Relaxed structures from a DFT study of B on Ga's site next to interstitial H in GaAs (F-43m)

They can include metastable forms and reference structures, such as a clean host or a free molecule. Learned potentials proposed many of the starting structures, and made any amorphous part.

A periodic cell (As128BGa127H, charge +1), relaxed in HSE06:
257
Lattice="-11.367 11.367 11.367 11.367 -11.367 11.367 11.367 11.367 -11.367" pbc="T T T"
Ga 11.358 8.598 -8.57
Ga 8.585 11.368 -8.559
As 7.102 7.1 -7.097
As 12.775 7.15 -7.142
As 9.944 9.949 -7.093
As 7.143 12.784 -7.135
Ga 5.678 5.677 -5.676
Ga 11.364 5.709 -5.705
Ga 8.522 8.521 -5.677
Ga 5.709 11.362 -5.703
As 7.09 4.253 -4.254
As 12.785 4.279 -4.278
As 4.257 7.095 -4.255
As 9.942 7.102 -4.26
As 7.105 9.943 -4.26
As 4.28 12.78 -4.276
Ga 11.368 2.85 -2.851
Ga 2.851 11.363 -2.85
Ga 5.7 14.195 -2.85
Ga 2.89 17.001 -2.86
Ga 5.662 2.833 -2.831
Ga 17.037 2.863 -2.847
Ga 2.835 5.673 -2.832
Ga 8.517 5.677 -2.84
Ga 14.205 5.692 -2.849
Ga 5.68 8.52 -2.84
Ga 11.365 8.525 -2.841
Ga 8.529 11.364 -2.841
As 7.102 1.421 -1.421
As 18.451 1.453 -1.404
As 4.217 4.222 -1.407
As 9.945 4.261 -1.424
As 15.624 4.272 -1.422
As 1.42 7.107 -1.42
As 7.088 7.088 -1.418
As 12.787 7.105 -1.422
As 4.263 9.945 -1.421
As 9.944 9.942 -1.419
As 1.426 12.78 -1.423
As 7.11 12.783 -1.419
As 4.283 15.607 -1.415
As 1.47 18.415 -1.402
As 1.24 1.271 -1.229
Ga 5.688 0.009 0.009
Ga 17.04 0.003 0.004
Ga 2.786 2.792 0.023
Ga 8.526 2.841 -0.001
Ga 14.209 2.84 -0.006
Ga 0.003 5.691 0.004
Ga 5.658 5.66 0.001
Ga 11.367 5.68 -0.005
Ga 2.84 8.528 0.001
Ga 8.515 8.517 -0.004
Ga -0.001 11.364 0.003
Ga 5.681 11.367 -0.002
Ga 2.839 14.201 0.002
B -0.006 0.091 0.091
As 1.24 -1.229 1.271
As -1.261 1.318 1.318
As 7.102 -1.421 1.422
As 4.263 1.426 1.426
As 9.944 1.413 1.413
As 15.627 1.423 1.423
As 1.425 4.275 1.428
As 7.101 4.262 1.42
As 12.788 4.259 1.415
As -1.418 7.108 1.423
As 4.262 7.107 1.422
As 9.945 7.101 1.414
As 1.426 9.949 1.428
As 7.102 9.946 1.417
As -1.425 12.782 1.431
As 4.264 12.787 1.424
As 1.42 15.629 1.422
As -1.406 18.466 1.436
As 4.203 18.523 1.404
As 18.451 -1.404 1.453
Ga 5.662 -2.832 2.833
Ga 2.786 0.023 2.792
Ga 8.526 -0.002 2.842
Ga 14.209 -0.006 2.84
Ga 0.026 2.823 2.823
Ga 5.685 2.848 2.848
Ga 11.372 2.827 2.827
Ga 17.066 2.835 2.836
Ga -2.831 5.678 2.838
Ga 2.848 5.693 2.849
Ga 8.523 5.687 2.836
Ga 14.223 5.671 2.828
Ga 0.002 8.529 2.845
Ga 5.683 8.529 2.841
Ga 11.373 8.519 2.824
Ga 8.518 11.378 2.828
Ga -0.003 14.206 2.845
Ga 5.677 14.219 2.84
Ga 2.83 17.07 2.838
Ga 11.368 -2.852 2.85
Ga 17.037 -2.848 2.863
Ga -2.853 11.365 2.857
Ga 2.851 11.368 2.853
Ga -2.846 17.043 2.853
As 4.217 -1.408 4.222
As -1.412 4.24 4.24
As 9.938 4.241 4.242
As 12.796 7.096 4.246
As 9.947 9.947 4.239
As 7.09 -4.254 4.253
As 12.785 -4.278 4.279
As 9.945 -1.424 4.261
As 15.624 -1.422 4.272
As 1.425 1.428 4.275
As 7.101 1.42 4.262
As 12.788 1.415 4.259
As 4.266 4.268 4.268
As 15.641 4.255 4.255
As -4.253 7.099 4.257
As 1.425 7.109 4.268
As 7.105 7.108 4.265
As -1.421 9.947 4.267
As 4.281 9.95 4.28
As -4.282 12.785 4.284
As 1.422 12.788 4.265
As 7.105 12.794 4.261
As -1.422 15.627 4.268
As 4.254 15.643 4.255
Ga 11.385 5.637 5.638
Ga 5.678 -5.676 5.677
Ga 11.364 -5.705 5.709
Ga 2.835 -2.833 5.673
Ga 8.517 -2.841 5.677
Ga 14.205 -2.849 5.692
Ga 0.003 0.004 5.691
Ga 5.658 0.001 5.661
Ga 11.367 -0.006 5.68
Ga -2.831 2.838 5.678
Ga 2.848 2.849 5.693
Ga 8.523 2.836 5.687
Ga 14.223 2.827 5.671
Ga -5.669 5.673 5.673
Ga 0.005 5.672 5.672
Ga 5.684 5.69 5.69
Ga -2.84 8.523 5.683
Ga 2.848 8.53 5.69
Ga 8.521 8.554 5.661
Ga -5.711 11.367 5.717
Ga 0 11.368 5.686
Ga 5.708 11.374 5.705
Ga 11.347 11.369 5.656
Ga -2.849 14.207 5.691
Ga 2.841 14.216 5.679
As 7.102 -7.098 7.1
As 4.257 -4.255 7.095
As 9.942 -4.26 7.102
As 1.42 -1.42 7.107
As 7.088 -1.419 7.088
As 12.787 -1.422 7.105
As -1.418 1.422 7.109
As 4.262 1.422 7.107
As 9.945 1.414 7.101
As 12.796 4.246 7.096
As -4.253 4.257 7.099
As 1.425 4.267 7.109
As 7.105 4.265 7.108
As -7.091 7.095 7.096
As -1.42 7.096 7.096
As 4.274 7.113 7.113
As 9.909 7.051 7.051
As -4.263 9.946 7.106
As 1.422 9.947 7.106
As -1.422 12.788 7.105
As 4.265 12.792 7.105
As 12.775 -7.143 7.15
As 7.152 9.956 7.15
Ga 11.665 8.208 8.208
Ga 8.522 -5.677 8.521
Ga 5.68 -2.841 8.52
Ga 11.365 -2.841 8.525
Ga 2.84 0.001 8.528
Ga 8.515 -0.005 8.518
Ga 0.002 2.845 8.529
Ga 5.683 2.841 8.529
Ga 11.373 2.824 8.519
Ga -2.84 5.683 8.523
Ga 2.848 5.69 8.53
Ga -5.677 8.521 8.521
Ga 0.001 8.519 8.519
Ga 5.693 8.535 8.536
Ga -2.841 11.368 8.528
Ga 2.841 11.37 8.524
Ga 11.358 -8.57 8.598
Ga 8.521 5.662 8.554
Ga -8.589 11.36 8.625
Ga 8.535 11.456 8.551
H 10.925 9.481 9.483
As 9.944 -7.093 9.949
As 7.105 -4.26 9.943
As 4.263 -1.421 9.945
As 9.944 -1.419 9.942
As 1.426 1.428 9.949
As 7.102 1.417 9.946
As 9.947 4.239 9.947
As -1.421 4.266 9.947
As 4.281 4.28 9.95
As -4.263 7.106 9.947
As 1.422 7.105 9.947
As -7.095 9.949 9.949
As -1.42 9.941 9.941
As 4.262 9.949 9.949
As 1.42 12.791 9.94
As 7.152 7.15 9.956
As 9.952 10.323 10.324
Ga 8.585 -8.559 11.369
Ga 5.709 -5.703 11.362
Ga 2.851 -2.85 11.363
Ga 8.529 -2.841 11.364
Ga -0.001 0.003 11.364
Ga 5.681 -0.002 11.368
Ga 8.518 2.827 11.378
Ga -2.853 2.857 11.366
Ga 2.851 2.853 11.368
Ga -5.711 5.716 11.367
Ga 0 5.686 11.368
Ga 5.708 5.705 11.374
Ga 11.347 5.656 11.369
Ga -2.841 8.528 11.368
Ga 2.841 8.524 11.37
Ga -8.589 8.625 11.36
Ga 0.002 11.361 11.361
Ga 8.534 8.551 11.456
As 7.143 -7.135 12.784
As 4.28 -4.276 12.78
As 1.426 -1.423 12.78
As 7.11 -1.419 12.784
As -1.425 1.431 12.782
As 4.264 1.424 12.787
As -4.282 4.283 12.786
As 1.422 4.265 12.789
As 7.105 4.261 12.794
As -1.422 7.105 12.788
As 4.265 7.105 12.792
As 1.42 9.94 12.791
Ga 5.7 -2.85 14.196
Ga 2.839 0.002 14.202
Ga -0.003 2.845 14.206
Ga 5.677 2.84 14.219
Ga -2.849 5.691 14.207
Ga 2.841 5.679 14.216
As 4.283 -1.415 15.608
As 1.42 1.422 15.629
As -1.422 4.268 15.627
As 4.254 4.255 15.643
Ga 2.889 -2.86 17.002
Ga -2.846 2.853 17.043
Ga 2.83 2.837 17.07
As 1.47 -1.402 18.415
As -1.406 1.436 18.466
As 4.203 1.404 18.523

A periodic cell (As128BGa127H, net moment 1 μB), relaxed in HSE06:
257
Lattice="-11.367 11.367 11.367 11.367 -11.367 11.367 11.367 11.367 -11.367" pbc="T T T"
Ga 11.367 8.534 -8.53
Ga 8.524 11.367 -8.526
As 7.099 7.1 -7.097
As 12.781 7.104 -7.102
As 9.944 9.946 -7.105
As 7.106 12.788 -7.106
Ga 5.678 5.677 -5.672
Ga 11.356 5.682 -5.681
Ga 8.523 8.523 -5.682
Ga 5.685 11.365 -5.682
Ga 14.204 8.491 -5.65
As 12.782 4.261 -4.261
As 4.255 7.097 -4.256
As 9.932 7.096 -4.255
As 7.1 9.938 -4.258
As 12.781 9.943 -4.263
As 4.264 12.791 -4.265
As 7.051 4.247 -4.211
As 15.631 7.082 -4.241
Ga 5.694 14.211 -2.853
Ga 5.583 2.842 -2.774
Ga 11.361 2.84 -2.84
Ga 8.504 5.674 -2.833
Ga 14.203 5.669 -2.828
Ga 5.678 8.513 -2.836
Ga 11.356 8.522 -2.841
Ga 2.846 11.371 -2.841
Ga 8.523 11.363 -2.845
Ga 2.843 17.055 -2.84
As 7.088 1.425 -1.415
As 9.939 4.259 -1.417
As 15.628 4.253 -1.412
As 7.051 7.052 -1.405
As 12.782 7.103 -1.42
As 4.263 9.947 -1.422
As 9.924 9.928 -1.417
As 1.429 12.789 -1.412
As 7.105 12.787 -1.425
As 4.267 15.629 -1.427
As 1.424 18.477 -1.417
As 1.499 1.65 -1.343
As 4.032 4.184 -1.343
B 2.626 3.057 -0.215
Ga 17.049 -0.001 -0.001
Ga 0.067 0.099 0
Ga 8.519 2.836 0.005
Ga 14.205 2.836 0.006
Ga 5.583 5.616 -0.001
Ga 11.361 5.681 0.002
Ga 17.046 5.682 0.004
Ga 2.831 8.53 -0.01
Ga 8.493 8.495 0
Ga 14.204 8.524 0
Ga 0 11.371 0.004
Ga 5.683 11.368 -0.001
Ga 11.355 11.356 -0.003
Ga 2.847 14.212 0.006
Ga 0.001 17.055 0.002
H 3.335 2.348 0.493
As 1.499 4.184 1.191
As 1.426 -1.405 1.416
As 18.472 -1.42 1.421
As 9.947 1.42 1.421
As 15.628 1.417 1.424
As 21.303 1.427 1.414
As 7.088 4.257 1.416
As 12.787 4.268 1.426
As -1.415 7.097 1.414
As 4.255 7.114 1.414
As 9.941 7.102 1.423
As 1.419 9.947 1.422
As 7.102 9.944 1.421
As 12.783 9.945 1.421
As -1.424 12.791 1.423
As 4.265 12.788 1.424
As 9.943 12.785 1.418
As 1.415 15.629 1.426
As 7.102 15.628 1.416
As -1.419 18.475 1.423
As 4.511 1.172 1.67
Ga 0.067 2.842 2.742
Ga 2.841 5.616 2.742
Ga 17.051 -2.844 2.843
Ga 8.543 -0.008 2.85
Ga 14.208 -0.003 2.844
Ga 11.365 2.847 2.843
Ga 17.049 2.842 2.842
Ga -2.83 5.677 2.837
Ga 8.515 5.683 2.837
Ga 0.006 8.513 2.837
Ga 5.682 8.526 2.841
Ga 11.364 8.527 2.846
Ga -2.84 11.365 2.843
Ga 2.84 11.368 2.842
Ga 8.527 11.365 2.843
Ga 5.685 14.209 2.844
Ga -2.844 17.053 2.846
Ga 2.836 17.051 2.843
Ga 2.838 -0.075 2.916
Ga 5.757 2.845 2.916
Ga 14.205 5.694 2.852
Ga -0.012 14.211 2.852
As 1.426 1.425 4.246
As -1.369 4.247 4.21
As 4.257 4.257 4.246
As 1.436 7.052 4.21
As 4.278 -1.473 4.314
As 9.958 -1.427 4.268
As 15.63 -1.423 4.264
As 7.155 1.404 4.314
As 12.788 1.425 4.261
As 9.945 4.269 4.265
As 15.629 4.266 4.263
As -4.256 7.1 4.258
As 7.103 7.106 4.262
As 12.791 7.125 4.281
As -1.417 9.938 4.258
As 4.262 9.944 4.261
As 9.95 9.95 4.27
As -4.265 12.788 4.264
As 1.416 12.787 4.264
As 7.106 12.786 4.265
As -1.443 15.625 4.281
As 4.257 15.628 4.261
Ga 8.524 -2.841 5.683
Ga 14.209 -2.845 5.687
Ga 0 0.005 5.674
Ga 5.691 -0.008 5.702
Ga 11.374 0.004 5.684
Ga -2.812 2.841 5.652
Ga 2.846 2.836 5.677
Ga 8.558 2.845 5.717
Ga 14.208 2.846 5.684
Ga -5.68 5.686 5.681
Ga 0.008 5.674 5.663
Ga 5.678 5.683 5.674
Ga 11.367 5.694 5.686
Ga -2.84 8.523 5.681
Ga 2.841 8.495 5.652
Ga 8.527 8.527 5.686
Ga -5.685 11.367 5.683
Ga -0.004 11.362 5.681
Ga 5.685 11.365 5.686
Ga -2.874 14.208 5.714
Ga 2.837 14.208 5.684
Ga 5.679 17.042 5.685
As 9.941 -4.258 7.1
As 7.109 -1.427 7.117
As 12.792 -1.414 7.101
As -1.419 1.418 7.1
As 4.263 1.42 7.106
As 9.967 1.418 7.126
As -4.245 4.259 7.083
As 1.424 4.259 7.097
As 7.106 4.269 7.104
As 12.788 4.267 7.105
As -7.102 7.108 7.106
As -1.414 7.096 7.09
As 4.265 7.102 7.1
As 9.953 7.118 7.112
As -4.264 9.946 7.102
As 1.424 9.928 7.083
As 7.111 9.95 7.109
As -1.426 12.785 7.106
As 4.259 12.785 7.102
As 7.097 15.624 7.102
Ga 11.36 -8.494 8.519
Ga 8.505 -5.672 8.514
Ga 14.176 -5.677 8.519
Ga 5.679 -2.843 8.533
Ga 11.355 -2.823 8.514
Ga 2.836 -0.002 8.524
Ga 8.526 0.004 8.533
Ga 0.001 2.84 8.52
Ga 5.685 2.847 8.524
Ga 11.38 2.846 8.539
Ga -2.84 5.682 8.515
Ga 2.843 5.682 8.52
Ga 8.527 5.694 8.526
Ga -5.689 8.534 8.526
Ga 0 8.522 8.515
Ga 5.687 8.527 8.522
Ga 11.375 8.545 8.534
Ga -2.852 11.372 8.526
Ga 2.838 11.356 8.514
Ga 8.537 11.371 8.531
Ga 5.679 14.204 8.526
Ga -8.526 11.466 8.592
As 9.921 -7.086 9.928
As 12.769 -4.238 9.928
As 4.257 -1.42 9.947
As 1.415 1.416 9.946
As 7.102 1.425 9.947
As -1.42 4.261 9.941
As 4.267 4.268 9.946
As 9.947 4.267 9.947
As -4.261 7.104 9.939
As 1.421 7.103 9.941
As 7.122 7.125 9.95
As -1.422 9.943 9.939
As 4.262 9.945 9.942
As 1.42 12.783 9.941
As 7.103 12.786 9.945
As 7.097 -4.26 9.951
As 9.943 -1.414 9.951
As -7.11 9.961 9.952
As 9.998 9.998 9.962
Ga 11.36 -5.677 11.335
Ga 8.52 -8.516 11.357
Ga 8.528 -2.845 11.368
Ga 5.685 -0.003 11.366
Ga -2.842 2.841 11.363
Ga 2.847 2.836 11.363
Ga 8.525 2.846 11.367
Ga -5.682 5.684 11.362
Ga 0.013 5.669 11.362
Ga 5.694 5.694 11.364
Ga -8.521 8.53 11.372
Ga -2.809 8.491 11.363
Ga 2.841 8.524 11.363
Ga 8.555 8.556 11.367
Ga -5.61 11.292 11.364
Ga -0.002 11.365 11.362
As 7.103 -7.104 12.789
As 4.259 -4.261 12.79
As 7.106 -1.423 12.789
As 4.265 1.417 12.787
As 1.429 4.254 12.787
As 7.104 4.266 12.788
As -7.104 7.102 12.788
As -1.4 7.082 12.79
As 4.264 7.106 12.785
As -4.212 9.894 12.804
As 1.421 9.947 12.783
Ga 5.684 -2.844 14.21
Ga 2.84 -0.001 14.208
Ga 0 2.837 14.205
Ga 5.683 2.842 14.208
Ga -2.841 5.675 14.204
Ga 2.846 5.682 14.205
Ga -5.676 8.506 14.217
Ga 0.007 8.524 14.204
As 4.262 -1.42 15.631
As 1.419 1.419 15.628
As -1.424 4.257 15.623
As 4.263 4.263 15.628
As -4.258 7.091 15.635
As 1.425 7.107 15.623
Ga 2.831 2.851 17.045
Ga -0.012 5.694 17.031
Ga 2.841 -2.811 17.081
Ga 0.006 0.004 17.062
Ga -2.839 2.841 17.054
As 1.402 4.281 18.446
As 1.436 -1.369 18.523
As -1.414 1.427 18.478
As 4.255 1.427 18.462

A periodic cell (As128BGa127H, charge -1), relaxed in HSE06:
257
Lattice="-11.367 11.367 11.367 11.367 -11.367 11.367 11.367 11.367 -11.367" pbc="T T T"
Ga 11.486 8.571 -8.57
Ga 8.603 11.344 -8.599
As 7.156 12.773 -7.157
As 7.108 7.107 -7.107
As 12.798 7.095 -7.095
As 9.98 9.925 -7.131
Ga 5.686 5.686 -5.686
Ga 11.371 5.685 -5.685
Ga 8.541 8.536 -5.703
Ga 5.713 11.373 -5.714
As 7.091 4.257 -4.257
As 12.785 4.26 -4.26
As 4.263 7.102 -4.26
As 9.942 7.104 -4.267
As 7.112 9.946 -4.273
Ga 2.85 11.372 -2.852
Ga 5.664 2.834 -2.834
Ga 11.365 2.841 -2.841
Ga 17.05 2.839 -2.838
Ga 2.842 5.675 -2.84
Ga 8.519 5.683 -2.845
Ga 14.207 5.681 -2.84
Ga 5.687 8.527 -2.85
Ga 11.366 8.528 -2.849
Ga 8.527 11.368 -2.849
Ga 5.684 14.212 -2.848
Ga 2.831 17.07 -2.825
As 7.096 1.417 -1.417
As 12.787 1.42 -1.42
As 18.473 1.428 -1.428
As 4.21 4.21 -1.406
As 9.941 4.262 -1.422
As 15.625 4.263 -1.419
As 1.421 7.103 -1.422
As 7.085 7.088 -1.421
As 12.784 7.106 -1.423
As 4.264 9.947 -1.426
As 9.941 9.942 -1.423
As 1.424 12.79 -1.426
As 7.104 12.789 -1.425
As 4.263 15.634 -1.424
As 1.442 18.499 -1.387
Ga 5.661 -0.001 0.001
Ga 11.363 0.001 -0.001
Ga 17.055 0.013 -0.013
Ga 2.767 2.763 0.023
Ga 8.518 2.84 -0.001
Ga 14.208 2.842 0.004
Ga 5.652 5.653 -0.006
Ga 11.363 5.685 -0.002
Ga 2.841 8.525 -0.003
Ga 8.515 8.516 -0.005
Ga 5.682 11.369 -0.003
Ga 2.839 14.216 0
Ga 0 17.072 0.001
As 1.3 -1.301 1.301
As 7.096 -1.421 1.422
As 12.787 -1.418 1.418
As 18.467 -1.415 1.415
As 4.235 1.387 1.442
As 9.943 1.426 1.425
As 15.63 1.422 1.422
As 1.415 4.266 1.415
As 7.093 4.255 1.421
As 12.784 4.265 1.422
As -1.422 7.103 1.422
As 4.259 7.1 1.419
As 9.941 7.103 1.42
As 1.417 9.947 1.418
As 7.102 9.945 1.417
As -1.426 12.79 1.425
As 4.26 12.79 1.417
As 1.421 15.638 1.421
As -1.387 18.499 1.442
Ga 11.365 -2.837 2.837
Ga 17.056 -2.839 2.839
Ga 2.796 -0.119 2.796
Ga 8.517 0 2.839
Ga 14.209 0.003 2.841
Ga 0.022 2.763 2.768
Ga 5.664 2.825 2.831
Ga 17.058 2.84 2.842
Ga -2.84 5.675 2.842
Ga 2.838 5.677 2.839
Ga 8.517 5.679 2.84
Ga 14.207 5.683 2.845
Ga -0.004 8.525 2.841
Ga 5.683 8.522 2.84
Ga 11.363 8.526 2.842
Ga 2.837 11.369 2.837
Ga 8.525 11.363 2.841
Ga -0.001 14.216 2.839
Ga 5.685 14.207 2.84
Ga -2.826 17.07 2.831
Ga 5.685 -2.853 2.853
Ga 11.362 2.852 2.851
Ga -2.852 11.372 2.851
Ga 2.852 17.049 2.853
As 1.442 1.387 4.235
As -1.406 4.21 4.21
As 7.113 -4.268 4.268
As 12.79 -4.255 4.255
As 4.271 -1.431 4.272
As 9.944 -1.417 4.261
As 15.633 -1.419 4.26
As 7.1 1.424 4.263
As 12.787 1.426 4.264
As 4.26 4.258 4.26
As 9.946 4.281 4.279
As 15.632 4.26 4.264
As -4.261 7.102 4.264
As 1.418 7.1 4.26
As 7.106 7.103 4.265
As 12.785 7.107 4.266
As -1.426 9.947 4.264
As 4.254 9.943 4.255
As 9.945 9.946 4.264
As 1.417 12.79 4.261
As 7.104 12.786 4.259
As -1.425 15.634 4.263
As 4.268 15.621 4.268
Ga 5.687 -5.688 5.688
Ga 11.366 -5.673 5.673
Ga 2.852 -2.853 5.685
Ga 8.527 -2.841 5.686
Ga 14.212 -2.84 5.684
Ga 0.001 -0.001 5.662
Ga 5.682 -0.004 5.682
Ga 11.364 0.003 5.682
Ga -2.834 2.834 5.665
Ga 2.831 2.825 5.664
Ga 8.521 2.848 5.684
Ga 14.206 2.85 5.688
Ga -5.687 5.686 5.687
Ga -0.006 5.653 5.652
Ga 5.68 5.68 5.681
Ga 11.361 5.715 5.714
Ga -2.85 8.527 5.688
Ga 2.84 8.522 5.684
Ga 8.527 8.525 5.692
Ga -5.715 11.373 5.714
Ga -0.004 11.369 5.682
Ga 5.673 11.368 5.673
Ga -2.848 14.212 5.684
Ga 2.84 14.206 5.686
As 7.106 -7.106 7.106
As 12.79 -7.085 7.085
As 4.268 -4.268 7.113
As 9.947 -4.259 7.104
As 1.421 -1.422 7.096
As 7.107 -1.419 7.107
As 12.789 -1.417 7.102
As -1.417 1.417 7.096
As 4.263 1.424 7.1
As 9.945 1.425 7.105
As 15.645 1.421 7.086
As -4.257 4.257 7.092
As 1.42 4.255 7.093
As 7.11 4.275 7.11
As 12.787 4.274 7.112
As -7.107 7.107 7.109
As -1.421 7.088 7.086
As 4.265 7.103 7.107
As -4.274 9.946 7.112
As 1.417 9.945 7.102
As 7.085 9.943 7.085
As -1.426 12.789 7.105
As 4.259 12.786 7.104
As 9.961 7.157 7.156
As -7.157 12.773 7.156
Ga 11.399 -8.516 8.516
Ga 8.528 -5.683 8.528
Ga 5.685 -2.841 8.528
Ga 11.37 -2.841 8.525
Ga 2.839 0 8.518
Ga 8.526 0.001 8.526
Ga -0.002 2.84 8.518
Ga 5.684 2.848 8.522
Ga 11.365 2.849 8.527
Ga -2.846 5.683 8.519
Ga 2.839 5.679 8.517
Ga 8.533 5.703 8.533
Ga -5.703 8.536 8.542
Ga -0.005 8.516 8.515
Ga 5.691 8.525 8.527
Ga 8.516 11.336 8.516
Ga -2.849 11.368 8.527
Ga 2.841 11.363 8.525
Ga 11.389 8.6 8.603
Ga -8.6 11.344 8.604
As 9.938 -7.107 9.938
As 7.104 -4.259 9.948
As 4.26 -1.417 9.944
As 9.947 -1.42 9.947
As 1.424 1.426 9.944
As 7.104 1.425 9.945
As -1.422 4.262 9.942
As 4.278 4.281 9.946
As 9.95 4.271 9.95
As -4.267 7.104 9.943
As 1.42 7.103 9.941
As -1.424 9.942 9.941
As 4.264 9.946 9.945
As 12.614 -10.026 10.026
As 7.156 7.157 9.961
As -7.132 9.925 9.98
As 10.025 10.119 10.026
H 10.05 -10.052 10.051
B 10.747 -10.748 10.747
Ga 8.516 -8.517 11.399
Ga 5.673 -5.673 11.366
Ga 11.354 -5.689 11.354
Ga 2.837 -2.837 11.365
Ga 8.525 -2.841 11.371
Ga -0.002 0.001 11.363
Ga 5.682 0.003 11.365
Ga 11.365 0.004 11.366
Ga -2.841 2.841 11.366
Ga 8.527 2.849 11.365
Ga 2.851 2.852 11.362
Ga -5.685 5.685 11.371
Ga -0.002 5.685 11.364
Ga 5.714 5.715 11.361
Ga -2.85 8.528 11.367
Ga 2.842 8.526 11.364
Ga 8.603 8.6 11.39
Ga -8.571 8.571 11.486
As 10.026 -10.026 12.614
As 7.085 -7.085 12.791
As 4.254 -4.255 12.79
As 1.417 -1.418 12.787
As 7.102 -1.417 12.789
As -1.42 1.42 12.787
As 4.264 1.426 12.787
As -4.26 4.26 12.785
As 1.422 4.265 12.784
As 7.112 4.274 12.788
As -7.095 7.095 12.798
As -1.423 7.106 12.784
As 4.266 7.107 12.786
Ga 5.683 -2.84 14.212
Ga 2.841 0.003 14.209
Ga 0.003 2.842 14.208
Ga 5.687 2.85 14.207
Ga -2.84 5.681 14.207
Ga 2.845 5.683 14.207
As 4.259 -1.419 15.633
As 1.421 1.422 15.631
As 7.085 1.421 15.645
As -1.42 4.263 15.626
As 4.263 4.26 15.632
Ga 2.839 -2.839 17.056
Ga -0.013 0.013 17.055
Ga -2.839 2.839 17.05
Ga 2.842 2.84 17.059
As 1.415 -1.415 18.467
As -1.429 1.429 18.473
